Relaxed surfaces of Ir3Zn8 (C2/m)

Miller indices refer to the conventional cell with roughly a = 9.5 Å, b = 3.2 Å, c = 10.7 Å, beta = 104.2°. A slab's termination, or an adsorbate's site, needn't be the most stable one. Unless it was free, the lattice is the bulk crystal's, which may come from another functional.

A (10-1) slab with Cl added as an adsorbate (1 Cl, 18 Ir and 48 Zn atoms), relaxed in RPBE with the first 34 atoms held:
67
Lattice="6.3234 0 0 0 12.5756 0 0 0 26.864" pbc="T T F"
Zn 0 3.336 6.339
Zn 3.162 3.336 6.339
Zn 1.581 1.134 6.696
Zn 4.743 1.134 6.696
Zn 0 6.671 6.859
Zn 3.162 6.671 6.859
Zn 0 9.739 7.383
Zn 3.162 9.739 7.383
Ir 1.581 4.796 7.794
Ir 4.743 4.796 7.794
Ir 0 12.277 8.165
Ir 3.162 12.277 8.165
Ir 1.581 7.955 8.509
Ir 4.743 7.955 8.509
Zn 0 3.102 9.039
Zn 3.162 3.102 9.039
Zn 1.581 10.574 9.341
Zn 4.743 10.574 9.341
Zn 0 6.018 9.537
Zn 3.162 6.018 9.537
Zn 1.581 1.032 9.711
Zn 4.743 1.032 9.711
Zn 0 8.738 10.454
Zn 3.162 8.738 10.454
Zn 1.581 4.192 10.932
Zn 4.743 4.192 10.932
Zn 0 11.824 11.067
Zn 3.162 11.824 11.067
Ir 0 2.081 11.524
Ir 3.162 2.081 11.524
Zn 1.581 6.882 11.529
Zn 4.743 6.882 11.529
Ir 1.581 9.942 12.182
Ir 4.743 9.942 12.182
Zn 4.743 0.43 12.836
Ir 0.048 5.227 12.834
Ir 3.113 5.227 12.834
Zn 1.581 0.481 12.871
Zn 0.014 8.048 13.296
Zn 3.147 8.048 13.296
Zn 4.743 3.188 13.429
Zn 1.581 3.086 13.454
Zn 0.061 11.172 13.895
Zn 3.101 11.172 13.895
Zn 4.743 6.193 14.537
Zn 1.581 6.378 14.794
Zn 3.279 1.348 14.859
Zn 6.206 1.348 14.859
Zn 4.743 9.422 14.904
Zn 1.581 9.24 15.13
Zn 0.126 4.218 15.376
Zn 3.036 4.218 15.376
Ir 4.743 11.917 15.809
Ir 1.581 11.922 15.88
Ir 3.416 7.628 16.23
Ir 6.069 7.628 16.23
Ir 1.581 2.391 16.506
Ir 4.743 2.803 16.8
Zn 3.212 10.173 17.034
Zn 6.273 10.173 17.034
Zn 4.743 5.488 17.218
Zn 3.246 0.636 17.478
Zn 6.239 0.636 17.478
Zn 1.581 7.833 17.893
Zn 0.179 3.386 18.451
Zn 2.983 3.386 18.451
Cl 1.581 4.228 20.191

A (10-1) slab with Cl added as an adsorbate (1 Cl, 18 Ir and 48 Zn atoms), relaxed in RPBE with the first 34 atoms held:
67
Lattice="6.3234 0 0 0 12.5756 0 0 0 26.864" pbc="T T F"
Zn 0 3.336 6.339
Zn 3.162 3.336 6.339
Zn 1.581 1.134 6.696
Zn 4.743 1.134 6.696
Zn 0 6.671 6.859
Zn 3.162 6.671 6.859
Zn 0 9.739 7.383
Zn 3.162 9.739 7.383
Ir 1.581 4.796 7.794
Ir 4.743 4.796 7.794
Ir 0 12.277 8.165
Ir 3.162 12.277 8.165
Ir 1.581 7.955 8.509
Ir 4.743 7.955 8.509
Zn 0 3.102 9.039
Zn 3.162 3.102 9.039
Zn 1.581 10.574 9.341
Zn 4.743 10.574 9.341
Zn 0 6.018 9.537
Zn 3.162 6.018 9.537
Zn 1.581 1.032 9.711
Zn 4.743 1.032 9.711
Zn 0 8.738 10.454
Zn 3.162 8.738 10.454
Zn 1.581 4.192 10.932
Zn 4.743 4.192 10.932
Zn 0 11.824 11.067
Zn 3.162 11.824 11.067
Ir 0 2.081 11.524
Ir 3.162 2.081 11.524
Zn 1.581 6.882 11.529
Zn 4.743 6.882 11.529
Ir 1.581 9.942 12.182
Ir 4.743 9.942 12.182
Zn 4.743 0.429 12.846
Zn 1.581 0.47 12.849
Ir 0.05 5.223 12.836
Ir 3.112 5.223 12.836
Zn 0.016 8.057 13.3
Zn 3.146 8.057 13.3
Zn 1.581 3.079 13.44
Zn 4.743 3.175 13.434
Zn 0.072 11.172 13.903
Zn 3.09 11.172 13.903
Zn 4.743 6.192 14.534
Zn 1.581 6.377 14.76
Zn 3.246 1.338 14.86
Zn 6.239 1.338 14.86
Zn 4.743 9.435 14.897
Zn 1.581 9.22 15.184
Zn 0.126 4.207 15.355
Zn 3.035 4.207 15.355
Ir 4.743 11.934 15.808
Ir 1.581 11.905 15.914
Ir 3.416 7.617 16.234
Ir 6.069 7.617 16.234
Ir 1.581 2.392 16.551
Ir 4.743 2.782 16.75
Zn 3.223 10.155 17.025
Zn 6.262 10.155 17.025
Zn 4.743 5.507 17.216
Zn 3.248 0.633 17.494
Zn 6.237 0.633 17.494
Zn 1.581 6.859 17.788
Zn 0.186 3.515 18.358
Zn 2.976 3.515 18.358
Cl 1.581 5.247 19.726

A (10-1) slab with Cl added as an adsorbate (1 Cl, 18 Ir and 48 Zn atoms), relaxed in RPBE with the first 34 atoms held:
67
Lattice="6.3234 0 0 0 12.5756 0 0 0 26.864" pbc="T T F"
Zn 0 3.336 6.339
Zn 3.162 3.336 6.339
Zn 1.581 1.134 6.696
Zn 4.743 1.134 6.696
Zn 0 6.671 6.859
Zn 3.162 6.671 6.859
Zn 0 9.739 7.383
Zn 3.162 9.739 7.383
Ir 1.581 4.796 7.794
Ir 4.743 4.796 7.794
Ir 0 12.277 8.165
Ir 3.162 12.277 8.165
Ir 1.581 7.955 8.509
Ir 4.743 7.955 8.509
Zn 0 3.102 9.039
Zn 3.162 3.102 9.039
Zn 1.581 10.574 9.341
Zn 4.743 10.574 9.341
Zn 0 6.018 9.537
Zn 3.162 6.018 9.537
Zn 1.581 1.032 9.711
Zn 4.743 1.032 9.711
Zn 0 8.738 10.454
Zn 3.162 8.738 10.454
Zn 1.581 4.192 10.932
Zn 4.743 4.192 10.932
Zn 0 11.824 11.067
Zn 3.162 11.824 11.067
Ir 0 2.081 11.524
Ir 3.162 2.081 11.524
Zn 1.581 6.882 11.529
Zn 4.743 6.882 11.529
Ir 1.581 9.942 12.182
Ir 4.743 9.942 12.182
Zn 1.598 0.377 12.825
Zn 4.725 0.377 12.832
Ir 0 5.213 12.774
Ir 3.162 5.161 12.775
Zn 0.001 8.12 13.338
Zn 1.552 3.1 13.478
Zn 4.771 3.096 13.479
Zn 3.16 8.247 13.464
Zn 0.003 11.07 13.944
Zn 3.158 10.989 14.031
Zn 1.628 6.306 14.516
Zn 4.695 6.307 14.514
Zn 3.155 1.238 14.792
Zn 0.007 1.252 14.765
Zn 3.163 4.271 15.308
Zn 6.322 4.408 15.35
Zn 1.335 9.271 15.479
Zn 4.985 9.272 15.462
Ir 1.542 11.917 15.898
Ir 4.778 11.924 15.884
Ir 3.163 7.588 16.145
Ir 6.32 7.179 16.255
Ir 4.764 2.546 16.446
Ir 1.559 2.556 16.457
Zn 3.168 10.192 17.024
Zn 3.161 0.71 17.448
Zn 0.001 0.791 17.496
Zn 6.319 10.678 17.628
Zn 1.783 6.044 17.701
Zn 4.538 6.06 17.718
Zn 6.311 4.024 17.938
Zn 3.172 3.785 18.063
Cl 6.264 9.86 19.659

A (10-1) slab with OH added as an adsorbate (1 H, 18 Ir, 1 O and 48 Zn atoms), relaxed in RPBE with the first 34 atoms held:
68
Lattice="6.3234 0 0 0 12.5756 0 0 0 26.864" pbc="T T F"
Zn 0 3.336 6.339
Zn 3.162 3.336 6.339
Zn 1.581 1.134 6.696
Zn 4.743 1.134 6.696
Zn 0 6.671 6.859
Zn 3.162 6.671 6.859
Zn 0 9.739 7.383
Zn 3.162 9.739 7.383
Ir 1.581 4.796 7.794
Ir 4.743 4.796 7.794
Ir 0 12.277 8.165
Ir 3.162 12.277 8.165
Ir 1.581 7.955 8.509
Ir 4.743 7.955 8.509
Zn 0 3.102 9.039
Zn 3.162 3.102 9.039
Zn 1.581 10.574 9.341
Zn 4.743 10.574 9.341
Zn 0 6.018 9.537
Zn 3.162 6.018 9.537
Zn 1.581 1.032 9.711
Zn 4.743 1.032 9.711
Zn 0 8.738 10.454
Zn 3.162 8.738 10.454
Zn 1.581 4.192 10.932
Zn 4.743 4.192 10.932
Zn 0 11.824 11.067
Zn 3.162 11.824 11.067
Ir 0 2.081 11.524
Ir 3.162 2.081 11.524
Zn 1.581 6.882 11.529
Zn 4.743 6.882 11.529
Ir 1.581 9.942 12.182
Ir 4.743 9.942 12.182
Zn 1.581 0.421 12.836
Ir 3.209 5.221 12.833
Ir 6.276 5.222 12.834
Zn 4.743 0.464 12.852
Zn 3.179 8.062 13.298
Zn 6.306 8.062 13.298
Zn 4.743 3.078 13.448
Zn 1.581 3.172 13.427
Zn 3.228 11.163 13.909
Zn 6.258 11.163 13.909
Zn 1.581 6.209 14.53
Zn 4.742 6.373 14.741
Zn 0.094 1.323 14.849
Zn 3.069 1.325 14.849
Zn 1.582 9.417 14.912
Zn 4.741 9.215 15.187
Zn 3.274 4.213 15.348
Zn 6.212 4.214 15.348
Ir 1.582 11.926 15.819
Ir 4.742 11.903 15.911
Ir 0.236 7.603 16.236
Ir 2.924 7.601 16.239
Ir 4.744 2.395 16.511
Ir 1.581 2.749 16.739
Zn 0.058 10.147 17.02
Zn 3.103 10.146 17.022
Zn 1.579 5.524 17.215
Zn 0.075 0.64 17.491
Zn 3.088 0.643 17.491
Zn 4.744 6.636 17.714
Zn 3.339 3.584 18.297
Zn 6.149 3.58 18.301
O 4.744 5.002 19.134
H 4.743 5.257 20.076

A (10-1) slab (18 Ir and 48 Zn atoms), relaxed in RPBE with the first 34 atoms held:
66
Lattice="6.3234 0 0 0 12.5756 0 0 0 26.864" pbc="T T F"
Zn 0 3.336 6.339
Zn 3.162 3.336 6.339
Zn 1.581 1.134 6.696
Zn 4.743 1.134 6.696
Zn 0 6.671 6.859
Zn 3.162 6.671 6.859
Zn 0 9.739 7.383
Zn 3.162 9.739 7.383
Ir 1.581 4.796 7.794
Ir 4.743 4.796 7.794
Ir 0 12.277 8.165
Ir 3.162 12.277 8.165
Ir 1.581 7.955 8.509
Ir 4.743 7.955 8.509
Zn 0 3.102 9.039
Zn 3.162 3.102 9.039
Zn 1.581 10.574 9.341
Zn 4.743 10.574 9.341
Zn 0 6.018 9.537
Zn 3.162 6.018 9.537
Zn 1.581 1.032 9.711
Zn 4.743 1.032 9.711
Zn 0 8.738 10.454
Zn 3.162 8.738 10.454
Zn 1.581 4.192 10.932
Zn 4.743 4.192 10.932
Zn 0 11.824 11.067
Zn 3.162 11.824 11.067
Ir 0 2.081 11.524
Ir 3.162 2.081 11.524
Zn 1.581 6.882 11.529
Zn 4.743 6.882 11.529
Ir 1.581 9.942 12.182
Ir 4.743 9.942 12.182
Zn 1.581 0.425 12.826
Zn 4.743 0.429 12.835
Ir 0 5.229 12.835
Ir 3.161 5.229 12.835
Zn 0.003 8.059 13.297
Zn 3.159 8.059 13.297
Zn 1.581 3.119 13.427
Zn 4.743 3.114 13.434
Zn 3.162 11.146 13.908
Zn 6.323 11.146 13.908
Zn 1.581 6.278 14.656
Zn 4.742 6.276 14.653
Zn 0.014 1.285 14.822
Zn 3.147 1.285 14.822
Zn 1.581 9.307 15.033
Zn 4.743 9.305 15.021
Zn -0.001 4.21 15.32
Zn 3.162 4.21 15.319
Ir 4.743 11.93 15.85
Ir 1.581 11.919 15.856
Ir 3.166 7.606 16.207
Ir 6.32 7.605 16.206
Ir 4.742 2.497 16.546
Ir 1.582 2.527 16.578
Zn 3.17 10.141 16.984
Zn 6.315 10.141 16.984
Zn 0.007 0.639 17.498
Zn 3.155 0.638 17.498
Zn 1.58 6.176 17.674
Zn 4.743 6.207 17.708
Zn 3.199 3.988 18.01
Zn 6.286 3.985 18.011
